Relaxed structures: amorphous SiO2/HfO2 with an oxide layer of 75% Rb and 25% Sn

Each slab has the added oxide between SiO2 below and HfO2 above. Learned potentials melted, quenched and relaxed it. DFT then relaxed only its middle, for up to 12 steps.

A slab (Hf24O103Rb6Si24Sn2), relaxed in r2SCAN:
159
Lattice="10.5 0 0 0 10.5 0 0 0 29" pbc="T T F"
O 3.533 9.895 5.024
O 1.272 0.677 5.113
O 3.287 2.171 5.08
O 3.229 7.18 5.373
O 9.991 2.781 5.467
Si 2.821 0.724 5.627
O 2.45 4.68 5.591
O 9.232 0.253 5.816
O 5.011 3.895 5.768
Si 0.002 1.269 5.874
O 7.404 2.807 5.923
Si 3.462 3.5 5.987
Si 3.416 8.642 6.054
Si 2.376 6.126 6.285
Si 8.826 3.444 6.395
O 0.836 6.633 6.447
O 8.62 5.064 6.494
Si 6.089 3.212 6.771
O 1.993 8.897 6.85
O 7.237 9.408 6.942
O 4.726 8.61 6.988
Si 8.752 9.887 7.116
O 3.221 0.674 7.233
O 6.768 6.92 7.187
O 9.786 8.64 7.288
O 0.48 1.343 7.433
Si 0.744 7.982 7.377
O 5.498 1.942 7.593
O 3.233 3.182 7.586
Si 7.53 5.58 7.609
Si 6.188 8.374 7.605
O 6.457 4.384 7.822
O 3.021 6.167 7.8
O 9.069 2.975 7.937
Si 3.953 1.817 8.135
O 8.807 0.345 8.435
Si 9.789 1.639 8.494
O 1.055 7.584 8.915
O 8.198 5.864 9.092
Si 2.55 6.861 9.243
O 6.148 8.448 9.212
O 3.489 8.223 9.485
O 3.817 1.622 9.71
O 10.266 1.737 9.991
Si 4.875 8.532 10.216
Rb 9.266 8.833 10.406
O 2.534 5.949 10.477
Rb 1.738 3.506 10.605
Si 8.138 5.526 10.681
O 4.934 10.027 10.796
Si 4.643 1.085 11.013
O 7.336 4.163 10.977
O 6.006 1.919 11.142
O 9.656 5.444 11.238
O 7.432 6.807 11.449
O 5.019 7.515 11.471
Si 6.639 3.132 12.026
O 3.679 1.242 12.28
Si 6.266 7.289 12.497
Rb 2.593 8.045 12.542
Rb 10.146 1.459 12.741
O 5.426 3.908 12.766
Si 10.134 5.485 12.83
O 7.679 2.531 13.102
O 1.073 6.124 13.09
O 6.487 8.715 13.281
O 10.484 3.984 13.409
O 8.966 6.357 13.547
O 3.465 5.394 13.604
O 5.927 6.255 13.69
Si 3.792 1.361 13.948
Si 4.964 4.948 13.914
O 2.582 2.496 14.201
Hf 1.829 4.496 14.267
O 5.28 1.81 14.403
O 3.595 10.311 14.669
Sn 7.173 2.058 14.985
O 7.326 0.1 15.244
Sn 5.945 9.268 15.191
O 5.02 4.426 15.438
O 7.843 4.51 15.437
Hf 8.653 6.211 15.496
O 0.163 6.131 15.715
O 8.931 2.043 15.913
O 7.169 7.645 15.97
O 2.192 4.579 16.179
Rb 1.707 1.494 16.593
Rb 2.143 8.491 16.687
O 6.425 2.768 16.845
Si 5.234 3.907 16.969
Hf 8.447 3.476 17.204
O 5.691 9.107 17.169
Hf 0.808 5.201 17.398
Si 7.144 8.318 17.532
O 0.025 3.412 17.639
O 8.972 5.578 17.582
O 8.703 8.671 17.723
O 3.998 3.172 17.75
O 5.712 5.155 17.876
O 0.37 10.149 18.418
O 3.319 6.733 18.581
O 3.288 10.23 18.596
O 0.493 6.857 18.68
O 6.978 7.269 18.798
O 8.457 2.938 19.049
O 7.036 10.287 18.998
Hf 5.094 6.429 19.326
Hf 9.041 6.695 19.28
Hf 9.011 10.14 19.268
O 1.669 4.54 19.386
Hf 5.097 10.201 19.478
O 1.719 1.962 19.615
Hf 3.325 3.146 19.6
Hf 10.338 3.113 19.704
Hf 1.706 10.364 19.801
Hf 1.956 6.639 20.064
O 4.398 1.476 20.229
O 4.8 8.364 20.159
O 9.797 1.208 20.301
O 4.224 4.903 20.278
O 9.603 5.041 20.252
O 9.355 8.452 20.271
O 1.974 8.497 20.409
O 0.532 3.159 21.879
O 5.779 3.165 21.862
O 0.531 6.661 21.879
O 5.78 6.666 21.858
O 0.53 10.158 21.876
O 5.778 10.167 21.862
O 3.254 3.165 22.06
O 8.505 3.167 22.067
O 3.251 6.664 22.056
O 8.508 6.669 22.068
O 3.251 10.162 22.057
O 8.504 10.171 22.069
Hf 4.371 1.414 22.343
Hf 4.37 4.916 22.343
Hf 4.37 8.414 22.341
Hf 9.622 1.417 22.363
Hf 9.622 4.917 22.363
Hf 9.622 8.42 22.361
Hf 7.032 6.669 23.447
Hf 1.791 3.161 23.458
Hf 7.032 3.168 23.45
Hf 1.79 6.662 23.458
Hf 1.789 10.16 23.456
Hf 7.03 10.17 23.451
O 0.499 1.411 23.831
O 5.741 1.421 23.819
O 0.494 4.91 23.836
O 5.739 4.921 23.817
O 0.495 8.418 23.835
O 5.739 8.419 23.815
O 2.941 1.411 23.875
O 8.182 1.421 23.885
O 2.937 4.915 23.875
O 8.179 4.919 23.88
O 2.939 8.409 23.875
O 8.179 8.42 23.881

A slab (Hf24O103Rb6Si24Sn2), relaxed in r2SCAN:
159
Lattice="10.5 0 0 0 10.5 0 0 0 29" pbc="T T F"
O 6.418 1.572 5.125
O 4.098 6.416 5.126
O 6.151 4.342 5.151
O 1.29 6.825 5.17
O 8.534 3.008 5.298
O 9.166 7.465 5.27
O 7.341 9.453 5.431
O 0.769 2.7 5.697
Si 6.956 3.012 5.694
O 6.619 6.899 5.702
O 4.811 10.078 5.69
O 10.021 4.987 5.759
Si 5.498 5.743 5.758
Si 6.309 0.128 5.884
Si 10.364 6.546 5.9
Si 2.75 7.057 5.865
Si 7.791 7.989 5.984
Si 9.867 3.431 6.105
O 2.774 8.665 6.096
O 2.642 0.963 6.155
Si 3.431 10.082 6.518
Si 2.055 2.389 6.653
O 3.116 3.634 6.673
O 6.863 2.955 7.327
O 5.06 5.32 7.264
O 2.64 6.227 7.258
O 6.517 0.387 7.469
O 10.346 6.828 7.511
Si 3.524 4.917 7.617
O 8.091 8.083 7.592
O 9.66 3.035 7.68
O 3.594 10.123 8.125
O 1.585 2.335 8.211
Si 6.589 1.735 8.354
Si 9.029 7.041 8.431
O 8.13 5.674 8.605
Si 0.041 2.243 8.784
O 10.311 0.659 9.098
O 5.173 2.049 9.078
O 3.385 4.654 9.188
O 7.679 1.524 9.508
Si 3.323 9.836 9.696
O 5.963 4.726 9.938
O 9.592 7.45 9.902
O 1.746 9.604 9.919
Si 7.371 5.586 10.069
O 10.238 2.983 10.205
O 6.796 7.171 10.204
O 4.07 8.495 10.196
Si 4.447 4.732 10.424
Si 0.478 10.437 10.418
Rb 0.914 5.383 10.476
O 3.721 0.625 10.637
Si 4.738 1.883 10.626
O 7.088 9.817 10.857
Si 7.411 0.896 10.982
O 4.134 3.296 11.192
O 8.288 5.079 11.21
O 9.945 9.529 11.206
O 4.071 6.048 11.284
Si 6.909 8.278 11.365
O 0.803 1.117 11.505
Si 9.706 7.951 11.49
O 6.03 1.556 11.563
Si 4.119 7.663 11.624
Si 10.082 2.216 11.656
O 8.664 1.408 11.857
O 8.238 7.949 12.242
O 5.567 8.107 12.276
O 0.316 7.292 12.383
O 2.895 8.111 12.539
O 10.308 3.07 12.946
O 1.414 4.96 13.28
Rb 6.907 5.355 13.482
Rb 2.813 2.391 13.751
Sn 1.909 6.806 13.771
Si 0.123 4.303 14.061
O 3.802 6.258 14.21
O 9.366 5.171 14.36
Rb 4.109 9.047 15.132
Rb 8.568 2.26 15.202
Rb 8.944 7.717 15.219
O 0.664 3.462 15.34
O 1.236 7.507 15.453
O 6.102 4.013 15.819
Sn 4.545 5.399 15.847
O 3.353 3.787 15.902
O 5.926 6.968 15.89
Hf 1.754 3.859 17.028
O 2.869 5.91 17.163
O 10.108 1.53 17.456
O 2.192 1.878 17.507
O 10.35 8.943 17.538
O 2.385 9.129 17.48
O 7.556 9.072 17.52
O 4.978 1.764 17.645
O 7.464 1.8 17.556
O 0.29 5.446 17.572
Hf 1.29 7.326 17.59
O 5.054 9.088 17.65
Hf 6.215 3.456 17.737
O 5.337 5.433 17.85
Hf 6.277 7.408 17.796
Hf 1.078 0.211 17.997
Hf 6.392 0.184 18.156
O 8.002 3.969 18.6
O 8.031 6.907 18.691
Hf 9.02 1.973 19.014
O 2.649 3.888 18.962
Hf 9.024 8.87 19.049
Hf 3.607 2.012 19.106
Hf 9.422 5.36 19.094
Hf 3.658 9.027 19.148
Hf 3.765 5.559 19.151
O 2.565 7.247 19.26
O 2.543 0.251 19.446
O 7.882 0.167 19.469
O 10.403 7.234 19.537
O 10.368 0.13 19.601
O 5.118 3.587 19.565
O 10.311 3.576 19.615
O 5.132 7.295 19.557
O 5.067 0.176 19.661
O 3.939 1.931 21.237
O 9.189 1.931 21.24
O 3.939 5.433 21.237
O 9.189 5.432 21.239
O 3.94 8.931 21.237
O 9.19 8.929 21.239
O 1.217 1.928 21.439
O 6.468 1.93 21.435
O 1.217 5.428 21.438
O 6.468 5.429 21.434
O 1.218 8.929 21.436
O 6.468 8.931 21.434
Hf 0.107 0.176 21.724
Hf 5.357 0.181 21.721
Hf 0.105 3.678 21.725
Hf 5.356 3.681 21.72
Hf 0.105 7.178 21.725
Hf 5.356 7.18 21.72
Hf 2.693 1.928 22.824
Hf 7.942 1.929 22.825
Hf 2.693 5.427 22.825
Hf 7.942 5.429 22.825
Hf 2.694 8.927 22.823
Hf 7.941 8.929 22.824
O 1.548 0.177 23.25
O 3.99 0.18 23.194
O 6.797 0.181 23.247
O 9.239 0.178 23.197
O 3.988 3.68 23.193
O 6.797 3.681 23.248
O 9.238 3.681 23.198
O 1.549 7.178 23.249
O 3.989 7.18 23.196
O 6.798 7.18 23.246
O 9.238 7.18 23.199
O 1.548 3.678 23.252

A slab (Hf24O103Rb6Si24Sn2), relaxed in r2SCAN:
159
Lattice="10.5 0 0 0 10.5 0 0 0 29" pbc="T T F"
O 2.559 4.74 5.037
O 5.259 4.156 5.106
O 4.433 6.752 5.051
O 10.474 4.151 5.374
Si 4.066 5.213 5.484
O 2.59 8.597 5.483
O 5.133 9.379 5.546
O 5.955 1.586 5.591
O 7.864 3.404 5.784
O 10.284 9.016 5.761
Si 4.122 8.143 5.89
Si 6.244 3.152 5.971
Si 1.242 4.993 5.988
O 0.971 6.608 6.02
O 7.634 10.082 6.048
Si 6.064 0.06 6.205
Si 1.165 8.214 6.191
Si 9.262 3.897 6.449
Si 8.955 9.348 6.687
O 3.843 5.244 7.083
O 9.126 5.378 7.09
O 8.441 7.936 7.261
O 5.896 3.523 7.517
O 1.379 4.453 7.54
O 4.256 7.725 7.488
O 5.434 0.229 7.705
O 9.848 2.943 7.663
O 1.408 8.662 7.724
O 6.817 6.023 7.864
Si 8.358 6.497 7.941
O 9.446 10.3 7.901
Si 3.867 6.323 8.277
Si 0.545 3.571 8.637
Si 6.134 4.733 8.578
O 2.533 6.683 9.107
Si 5.615 0.814 9.216
O 1.755 2.612 9.206
Si 1.875 8.186 9.18
O 7.281 0.883 9.343
O 4.86 5.477 9.292
Si 8.781 0.149 9.363
O 8.928 6.696 9.443
O 4.544 2.118 9.523
O 7.245 4.169 9.648
O 10.069 4.158 9.8
O 2.936 9.195 9.779
O 9.912 1.012 10.119
O 0.566 8.147 10.098
Si 3.002 2.322 10.236
O 8.595 9.204 10.159
Si 9.52 7.886 10.393
O 5.164 10.298 10.393
Si 8.603 3.995 10.544
Si 3.642 9.976 11.019
O 2.854 0.936 11.063
O 2.835 3.547 11.338
O 8.491 2.607 11.361
Si 9.754 1.578 11.685
O 8.56 5.081 11.727
O 9.534 7.381 11.941
O 0.52 2.589 12.082
O 0.746 5.242 12.115
Si 1.559 3.815 12.405
O 3.734 9.241 12.386
Si 9.759 5.837 12.498
Rb 6.737 9.312 12.58
O 9.501 0.428 12.702
Rb 6.004 2.625 12.695
Rb 3.275 6.766 13.521
O 2.211 3.934 13.87
Rb 1.512 0.867 14.029
O 9.543 5.836 14.073
Rb 9.871 8.641 14.479
O 6.345 0.71 14.71
O 7.451 3.848 14.766
O 4.753 3.181 15.041
O 5.67 6.328 15.001
O 0.12 3.171 15.371
O 6.721 8.664 15.425
Hf 9.182 4.485 15.534
Si 7.02 10.242 15.848
O 3.398 0.632 15.934
Hf 5.957 4.521 15.894
Si 5.544 7.649 15.937
O 4.042 8.261 15.944
Sn 1.896 4.045 15.973
O 8.604 10.398 15.988
Sn 5.071 1.575 16.147
O 0.846 9.94 16.437
O 3.49 5.253 16.489
O 0.483 5.484 16.527
O 7.765 5.174 16.891
Hf 2.715 9.549 16.878
O 6.089 0.132 17.123
O 2.108 2.823 17.548
O 5.753 2.969 17.513
O 5.773 7.178 17.498
Hf 9.794 0.186 17.609
O 9.309 2.052 17.935
O 2.094 7.658 18.005
Hf 3.818 6.339 18.293
O 9.226 6.996 18.335
Hf 0.573 6.1 18.451
O 8.378 9.738 18.61
Hf 7.282 6.093 18.661
O 3.12 10.048 18.71
O 5.357 5.177 18.944
O 2.416 5.157 19.028
O 0.044 4.375 19.234
O 0.356 9.682 19.201
Hf 2.021 3.205 19.456
Rb 5.773 9.614 19.513
Hf 5.811 3.253 19.551
O 7.678 4.393 19.563
Hf 9.16 2.929 19.664
Hf 9.23 8.459 19.777
Hf 2.118 8.799 19.87
O 3.926 2.582 20.01
O 3.737 7.484 20.032
O 7.319 1.987 20.127
O 0.481 2.039 20.171
O 0.531 7.339 20.177
O 7.465 7.423 20.157
O 2.169 0.37 21.787
O 5.668 0.371 21.787
O 9.171 0.37 21.787
O 2.168 5.621 21.785
O 5.669 5.621 21.785
O 9.17 5.621 21.784
O 2.169 2.896 21.979
O 5.669 2.896 21.981
O 9.166 2.896 21.979
O 2.168 8.148 21.977
O 5.669 8.147 21.98
O 9.168 8.147 21.979
Hf 0.417 1.781 22.268
Hf 3.918 1.781 22.27
Hf 7.418 1.782 22.27
Hf 0.418 7.031 22.267
Hf 3.918 7.032 22.267
Hf 7.418 7.032 22.268
Hf 2.169 4.367 23.368
Hf 5.669 4.368 23.368
Hf 9.168 4.368 23.368
Hf 2.169 9.617 23.369
Hf 5.669 9.618 23.37
Hf 9.17 9.617 23.37
O 0.419 0.412 23.744
O 3.918 0.411 23.745
O 7.418 0.41 23.744
O 0.417 5.662 23.742
O 3.917 5.662 23.742
O 7.42 5.661 23.741
O 0.418 3.22 23.791
O 3.919 3.22 23.794
O 7.418 3.219 23.797
O 0.419 8.469 23.793
O 3.918 8.47 23.794
O 7.419 8.469 23.795

A slab (Hf24O103Rb6Si24Sn2), relaxed in r2SCAN:
159
Lattice="10.5 0 0 0 10.5 0 0 0 29" pbc="T T F"
O 8.712 0.802 5.089
O 0.924 1.578 5.204
O 3.072 6.178 5.245
O 3.571 0.845 5.256
O 9.361 3.34 5.331
O 2.744 3.464 5.345
O 8.337 8.736 5.531
O 6.132 10.405 5.487
Si 9.87 1.815 5.669
O 0.664 5.128 5.652
O 8.807 6.131 5.741
O 4.128 8.732 5.715
Si 2.43 1.911 5.773
Si 7.721 10.218 5.833
Si 2.249 4.91 5.893
Si 4.583 10.281 6.014
Si 9.651 4.77 6.075
Si 3.612 7.319 6.301
Si 8.448 7.494 6.571
O 4.711 6.505 7.179
O 9.931 1.533 7.272
O 7.008 7.413 7.265
O 2.352 7.602 7.311
O 2.51 1.845 7.4
O 7.852 10.403 7.445
O 2.392 4.998 7.518
O 4.439 0.126 7.617
O 9.295 4.494 7.647
O 9.434 7.773 7.849
O 7.606 2.42 7.941
O 6.715 4.896 8.029
Si 6.062 6.389 8.04
Si 8.604 1.15 8.126
Si 2.115 6.365 8.35
Si 3.667 1.329 8.419
Si 7.96 3.932 8.4
O 4.771 2.489 8.795
O 0.612 6.088 8.841
Si 9.869 7.037 9.155
O 2.98 0.465 9.623
O 5.802 6.826 9.59
O 8.954 0.998 9.695
O 8.495 6.394 9.652
O 2.999 6.7 9.66
O 8.304 3.989 10.028
Si 4.599 2.96 10.388
O 5.139 4.467 10.425
O 10.351 7.891 10.415
O 2.994 3.008 10.696
Si 8.414 5.372 10.901
Si 5.612 5.885 10.931
Rb 6.549 9.617 11.049
Si 2.631 10.305 11.061
Si 9.361 1.431 11.247
O 5.57 1.966 11.232
Si 3.147 7.3 11.152
O 3.5 8.903 11.195
O 0.378 2.065 11.32
O 1.143 9.758 11.323
O 7.06 5.81 11.676
O 9.743 5.739 11.834
O 4.473 6.625 11.833
Si 0.185 7.113 11.803
Si 1.971 2.43 11.899
O 8.157 2.218 11.996
O 1.79 6.875 11.959
O 9.293 10.475 12.02
O 2.77 0.975 12.151
Si 6.554 2.217 12.607
Si 0.134 9.782 12.603
O 10.258 8.191 12.934
O 1.934 3.348 13.143
O 6.176 3.55 13.302
O 6.434 0.789 13.437
O 0.648 0.015 13.897
Rb 10.432 4.144 14.597
O 3.748 0.155 14.891
Rb 3.93 3.761 15.085
Sn 5.627 0.438 15.305
Rb 3.476 7.491 15.294
Rb 8.868 1.203 15.421
Hf 1.897 0.34 15.506
Rb 9.319 7.629 15.525
O 6.489 9.283 15.895
O 1.04 2.019 16.007
O 1.347 5.926 16.047
O 6.19 2.131 16.05
O 1.28 9.081 16.15
O 5.024 0.319 17.726
O 2.325 0.473 17.663
O 7.629 7.284 17.745
O 2.331 3.824 17.808
O 10.263 3.882 17.771
O 7.561 4.022 17.796
O 5.077 7.326 17.796
O 10.252 0.405 17.879
O 7.536 0.474 17.857
O 5.061 4.086 17.862
Hf 1.058 5.5 17.86
O 0.024 7.444 17.989
Hf 6.451 9.158 18.002
Hf 1.106 2.203 18.085
Hf 6.399 2.261 18.08
Hf 0.978 9.28 18.131
Sn 6.413 5.67 18.262
O 2.655 5.912 19.121
O 2.658 9.001 19.213
Hf 3.754 0.415 19.266
Hf 3.685 3.926 19.319
Hf 8.915 0.451 19.4
Hf 8.992 3.946 19.38
Hf 3.908 7.425 19.443
Hf 9.037 7.372 19.396
O 7.891 9.114 19.474
O 2.608 2.109 19.565
O 7.846 2.232 19.585
O 5.095 2.155 19.709
O 7.849 5.685 19.724
O 10.371 2.187 19.809
O 10.37 5.616 19.815
O 5.169 9.188 19.781
O 5.109 5.67 19.888
O 10.364 9.219 19.882
O 3.969 0.425 21.498
O 9.222 0.419 21.497
O 3.97 3.913 21.489
O 9.225 3.931 21.489
O 3.976 7.402 21.495
O 9.228 7.43 21.487
O 1.248 0.421 21.703
O 6.494 0.423 21.692
O 1.247 3.924 21.691
O 6.499 3.921 21.677
O 1.255 7.425 21.687
O 6.501 7.418 21.678
Hf 0.135 2.174 21.981
Hf 5.378 2.173 21.979
Hf 0.135 5.676 21.974
Hf 5.379 5.668 21.973
Hf 0.135 9.171 21.986
Hf 5.386 9.167 21.976
Hf 2.72 0.419 23.086
Hf 7.966 0.423 23.077
Hf 2.719 3.92 23.078
Hf 7.963 3.926 23.069
Hf 2.718 7.416 23.08
Hf 7.969 7.421 23.069
O 9.255 2.18 23.443
O 4.008 5.659 23.449
O 9.255 5.68 23.44
O 4.01 9.163 23.443
O 1.568 2.174 23.511
O 4.009 2.173 23.455
O 6.816 2.179 23.502
O 1.565 5.674 23.507
O 6.814 5.672 23.498
O 1.57 9.166 23.517
O 6.819 9.169 23.501
O 9.258 9.172 23.453

A slab (Hf24O103Rb6Si24Sn2), relaxed in r2SCAN:
159
Lattice="10.5 0 0 0 10.5 0 0 0 29" pbc="T T F"
O 4.519 5.859 5.076
O 6.736 7.377 5.215
O 4.384 8.617 5.177
O 4.951 3.143 5.41
O 5.227 0.574 5.612
O 8.844 5.83 5.553
Si 5.155 7.275 5.598
O 8.979 3.137 5.752
O 2.621 10.382 5.864
O 0.638 4.596 6.009
Si 4.517 4.554 6.067
Si 8.043 7.101 6.149
Si 4.161 9.939 6.084
O 9.036 8.365 6.211
O 8.569 0.456 6.258
O 1.422 2.11 6.319
Si 9.541 4.578 6.268
Si 5.426 1.963 6.427
Si 8.461 1.982 6.774
O 3.075 4.313 6.76
Si 1.598 0.597 6.9
Si 1.624 3.633 6.874
O 6.899 2.22 6.993
Si 9.264 9.726 7.048
O 0.322 10.137 7.093
O 5.689 4.797 7.174
O 5.017 7.252 7.225
O 7.51 6.721 7.647
O 4.37 9.854 7.723
O 4.508 1.939 7.781
O 9.303 4.631 7.902
Si 6.006 6.187 7.946
O 9.339 2.092 8.155
O 2.257 0.732 8.379
O 1.1 3.578 8.427
O 8.564 9.489 8.515
Si 3.866 0.668 8.565
Si 10.008 3.449 8.787
O 5.786 6.093 9.514
Si 8.654 10.199 9.992
O 4.184 0.434 10.137
O 10.134 0.387 10.346
O 7.926 1.18 10.364
O 9.748 3.245 10.359
O 4.967 8.499 10.474
Rb 1.031 6.556 10.581
O 2.303 8.948 10.648
Si 5.448 7.012 10.834
Si 9.399 1.748 10.947
Rb 4.501 3.221 10.934
Si 3.726 9.486 10.953
O 8.103 9.177 11.062
O 4.219 6.128 11.454
O 6.753 7.08 11.763
O 2.108 2.874 11.982
O 9.438 7.1 12.126
Si 8.132 7.962 12.2
O 9.492 1.732 12.539
O 3.949 9.772 12.576
Rb 6.492 0.604 12.839
Rb 0.769 9.898 12.811
O 2.199 5.372 13.039
Si 3.748 5.904 13.018
Si 1.753 3.755 13.217
O 0.136 3.882 13.567
O 4.683 4.736 13.598
O 7.844 8.617 13.648
O 3.901 7.346 13.692
Rb 7.515 5.434 13.803
Si 9.699 2.601 13.958
Si 3.974 8.934 14.012
O 8.229 3.018 14.372
O 2.442 3.238 14.646
O 2.563 9.21 14.806
O 5.323 9.284 14.768
O 5.407 2.151 14.856
O 10.487 1.711 15.047
Hf 4.375 3.788 15.413
Rb 0.36 6.227 15.41
O 7.876 0.419 15.505
Hf 7.135 8.887 15.607
Hf 7.045 2.288 15.929
O 7.134 6.938 16
O 6.291 4.272 16.087
O 3.634 5.497 16.328
O 1.126 0.147 16.438
Hf 1.683 2.313 16.438
Si 2.19 9.37 16.422
Sn 9.539 0.475 16.793
O 8.992 9.011 16.868
O 3.582 2.665 17.023
O 1.014 4.051 17.024
O 8.916 2.407 17.105
O 1.538 8.032 17.069
O 3.552 9.754 17.125
Sn 6.592 5.73 17.477
O 6.414 9.369 17.474
O 6.356 2.001 17.819
Si 3.831 5.881 17.887
O 4.745 7.226 18.021
O 1.193 1.971 18.438
O 4.958 4.768 18.428
O 7.964 4.57 18.464
O 8.754 0.5 18.721
O 7.62 6.996 18.707
Hf 4.716 9.207 18.667
O 2.495 5.903 18.791
Hf 8.049 9.072 18.817
O 0.847 9.816 18.921
Hf 8.129 2.486 19.044
Hf 4.713 2.599 18.985
Hf 1.2 4.14 18.972
O 0.09 5.941 18.967
Hf 1.207 7.795 19.076
O 3.895 0.702 19.227
Hf 1.921 0.643 19.725
O 2.922 3.303 19.842
Hf 8.828 5.886 19.784
O 9.721 8.129 19.818
O 2.949 8.688 19.817
O 9.86 3.56 19.87
O 6.388 9.07 19.916
O 6.425 3.078 19.979
O 1.224 1.928 21.505
O 4.717 1.926 21.506
O 8.211 1.926 21.507
O 1.221 7.184 21.48
O 4.714 7.179 21.484
O 8.213 7.181 21.481
O 1.221 4.455 21.69
O 4.716 4.452 21.7
O 8.217 4.452 21.696
O 1.223 9.711 21.678
O 4.726 9.709 21.681
O 8.221 9.709 21.679
Hf 2.968 3.337 21.992
Hf 6.466 3.338 21.993
Hf 9.969 3.34 21.988
Hf 2.973 8.592 21.96
Hf 6.471 8.591 21.963
Hf 9.972 8.594 21.959
Hf 1.224 0.67 23.082
Hf 4.724 0.67 23.085
Hf 8.222 0.67 23.084
Hf 1.22 5.932 23.069
Hf 4.717 5.932 23.076
Hf 8.218 5.932 23.071
O 2.966 7.224 23.438
O 6.466 7.225 23.439
O 9.968 7.224 23.43
O 2.97 1.964 23.467
O 6.466 1.966 23.468
O 9.971 1.966 23.457
O 2.965 4.782 23.512
O 6.469 4.785 23.511
O 9.971 4.785 23.505
O 2.974 10.02 23.497
O 6.475 10.021 23.502
O 9.973 10.022 23.497

A slab (Hf24O103Rb6Si24Sn2), relaxed in r2SCAN:
159
Lattice="10.5 0 0 0 10.5 0 0 0 29" pbc="T T F"
O 7.79 6.24 5.082
O 4.939 6.402 5.134
O 10.41 6.859 5.072
O 6.233 4.165 5.307
O 9.533 4.225 5.412
O 0.733 9.463 5.443
O 2.525 7.428 5.457
O 2.498 0.951 5.622
Si 6.339 5.727 5.637
O 10.414 1.648 5.728
O 7.831 2.153 5.704
Si 9.263 5.832 5.665
Si 0.988 7.881 5.792
O 5.089 1.95 5.866
Si 1.001 0.464 6.07
Si 9.294 2.764 6.138
Si 6.422 2.822 6.175
Si 3.802 6.824 6.249
Si 3.625 1.691 6.534
O 2.949 3.075 7.02
O 6.349 5.993 7.244
O 4.55 7.909 7.214
O 3.467 5.588 7.282
O 9.305 6.053 7.289
O 0.857 7.606 7.395
O 1.061 4.887 7.631
O 0.977 0.293 7.676
O 7.126 8.416 7.719
O 3.947 0.714 7.767
O 9.174 3.035 7.761
O 6.599 3.22 7.761
Si 2.572 4.368 7.894
Si 5.906 7.375 7.949
Si 0.24 6.236 8.024
O 9.079 9.995 8.407
O 6.504 0.295 8.512
Si 7.905 3.385 8.739
Si 7.565 9.588 8.738
Si 0.097 10.285 8.946
Si 5.022 0.849 9.057
O 2.91 4.242 9.393
Rb 3.043 7.282 9.55
O 6.938 4.516 9.593
O 0.239 6.205 9.603
O 5.673 7.284 9.55
O 0.659 8.907 9.661
O 5.367 2.248 9.86
O 0.208 0.879 10.118
O 8.508 2.769 10.102
O 4.167 10.393 10.063
O 7.345 9.103 10.276
Si 5.973 3.646 10.592
Si 6.326 7.989 10.934
Si 3.065 4.027 10.998
O 4.653 4.474 11.097
Si 0.404 5.632 11.129
O 2.685 2.518 11.234
Si 0.753 8.637 11.28
O 9.758 4.561 11.407
O 1.948 5.172 11.447
Si 3.799 9.82 11.535
O 2.353 8.965 11.595
Si 10.398 0.713 11.72
O 4.971 8.677 11.671
Si 8.625 3.225 11.805
O 6.91 3.339 11.897
O 0.401 7.138 11.86
O 10.099 9.574 11.926
O 6.935 7.052 12.015
O 9.179 1.642 12.125
O 3.873 0.367 12.735
O 1.118 0.759 12.732
Sn 2.612 1.983 13.14
Rb 4.486 6.476 13.211
O 8.739 3.678 13.512
O 3.46 3.845 13.47
O 0.916 3.322 13.589
Rb 8.743 6.507 13.911
Si 10.015 3.296 14.462
Rb 5.575 9.801 14.612
Rb 6.081 3.584 14.779
Rb 0.483 9.544 14.8
Hf 2.145 4.162 15.138
O 9.901 1.89 15.244
O 2.891 5.983 15.214
O 2.949 2.001 15.354
O 10.442 4.557 15.445
O 4.977 7.717 16.918
O 8.375 7.797 16.919
O 5.065 5.2 17.046
O 1.254 7.375 17.006
O 1.747 10.168 16.971
O 8.228 0.074 17.083
O 4.973 2.484 17.129
O 8.083 2.619 17.07
O 2.006 4.66 17.112
O 8.176 5.329 17.057
O 4.948 10.492 17.147
Hf 3.189 6.433 17.234
Hf 3.115 1.281 17.326
Hf 9.838 1.485 17.316
O 1.243 2.167 17.365
Sn 6.592 6.59 17.497
Hf 9.981 6.562 17.453
Hf 6.556 1.363 17.69
Hf 8.244 3.963 18.64
Hf 1.416 9.103 18.561
Hf 4.835 9.127 18.616
Hf 8.385 9.211 18.592
Hf 1.358 3.685 18.714
Hf 4.829 3.924 18.659
O 3.141 7.995 18.654
O 9.916 2.808 18.84
O 10.065 8.011 18.825
O 10.143 0.056 18.913
O 3.152 2.714 18.88
O 6.649 8.075 18.869
O 10.166 5.279 18.96
O 3.151 0.016 19.095
O 6.585 2.791 19.095
O 6.612 5.333 19.131
O 3.265 5.352 19.085
O 6.65 0.037 19.159
O 1.401 4.174 20.749
O 4.898 4.173 20.749
O 8.399 4.173 20.751
O 1.397 9.423 20.751
O 4.9 9.423 20.753
O 8.399 9.423 20.753
O 1.401 1.448 20.945
O 4.902 1.448 20.945
O 8.399 1.447 20.95
O 1.403 6.699 20.943
O 4.899 6.698 20.946
O 8.4 6.696 20.949
Hf 3.15 0.335 21.234
Hf 6.65 0.334 21.239
Hf 10.15 0.334 21.237
Hf 3.15 5.584 21.234
Hf 6.649 5.585 21.234
Hf 10.151 5.584 21.234
Hf 1.401 2.921 22.332
Hf 4.901 2.919 22.333
Hf 8.4 2.919 22.334
Hf 1.402 8.168 22.333
Hf 4.9 8.169 22.335
Hf 8.401 8.169 22.335
O 3.15 4.212 22.706
O 6.646 4.211 22.705
O 10.151 4.211 22.704
O 3.146 9.462 22.704
O 6.649 9.461 22.71
O 10.15 9.459 22.707
O 3.151 1.772 22.759
O 6.649 1.772 22.764
O 10.151 1.771 22.76
O 3.151 7.021 22.762
O 6.649 7.022 22.759
O 10.153 7.019 22.759
